Relaxed surfaces of Zr2AlC (P63/mmc)

Miller indices refer to the conventional cell with roughly a = 3.3 Å, c = 14.6 Å. A slab's termination, or an adsorbate's site, needn't be the most stable one. Unless it was free, the lattice is the bulk crystal's, which may come from another functional.

A (0001) slab with CO added as an adsorbate (Al6C7OZr12), relaxed in RPBE with the first 15 atoms held:
26
Lattice="0 5.7825 0 -5.0078 2.8912 0 0 0 27.2823" pbc="T T F"
Al -3.339 1.927 6.321
Al 0 1.927 6.321
Al -1.669 4.819 6.321
Zr -1.669 0.964 8.633
Zr -3.339 3.855 8.633
Zr 0 3.855 8.633
C 0 0 9.921
C -1.669 2.891 9.921
C -3.339 5.782 9.921
Zr -3.339 1.927 11.19
Zr 0 1.927 11.19
Zr -1.669 4.819 11.19
Al -1.669 0.964 13.592
Al -3.339 3.855 13.592
Al 0 3.855 13.592
Zr -3.335 1.925 15.913
Zr -0.004 1.93 15.998
Zr -1.673 4.821 15.998
C -4.971 2.87 17.215
C -1.69 2.885 17.233
C -3.343 5.804 17.233
Zr -3.344 3.799 18.53
Zr -4.962 6.779 18.53
Zr -1.756 1.014 18.564
C -3.265 1.885 19.835
O -4.38 2.529 20.194

A (0001) slab with CO added as an adsorbate (Al6C7OZr12), relaxed in RPBE with the first 15 atoms held:
26
Lattice="0 5.7825 0 -5.0078 2.8912 0 0 0 27.2823" pbc="T T F"
Al -3.339 1.927 6.321
Al 0 1.927 6.321
Al -1.669 4.819 6.321
Zr -1.669 0.964 8.633
Zr -3.339 3.855 8.633
Zr 0 3.855 8.633
C 0 0 9.921
C -1.669 2.891 9.921
C -3.339 5.782 9.921
Zr -3.339 1.927 11.19
Zr 0 1.927 11.19
Zr -1.669 4.819 11.19
Al -1.669 0.964 13.592
Al -3.339 3.855 13.592
Al 0 3.855 13.592
Zr -5.006 4.831 15.988
Zr -1.671 4.806 15.979
Zr -3.334 7.698 15.979
C -5.006 2.909 17.151
C -1.67 2.881 17.286
C -3.334 5.772 17.286
Zr -1.628 0.941 18.51
Zr -3.376 3.832 18.51
Zr -5.006 6.816 18.55
C -5.005 8.535 19.873
O -5.006 4.072 20.128
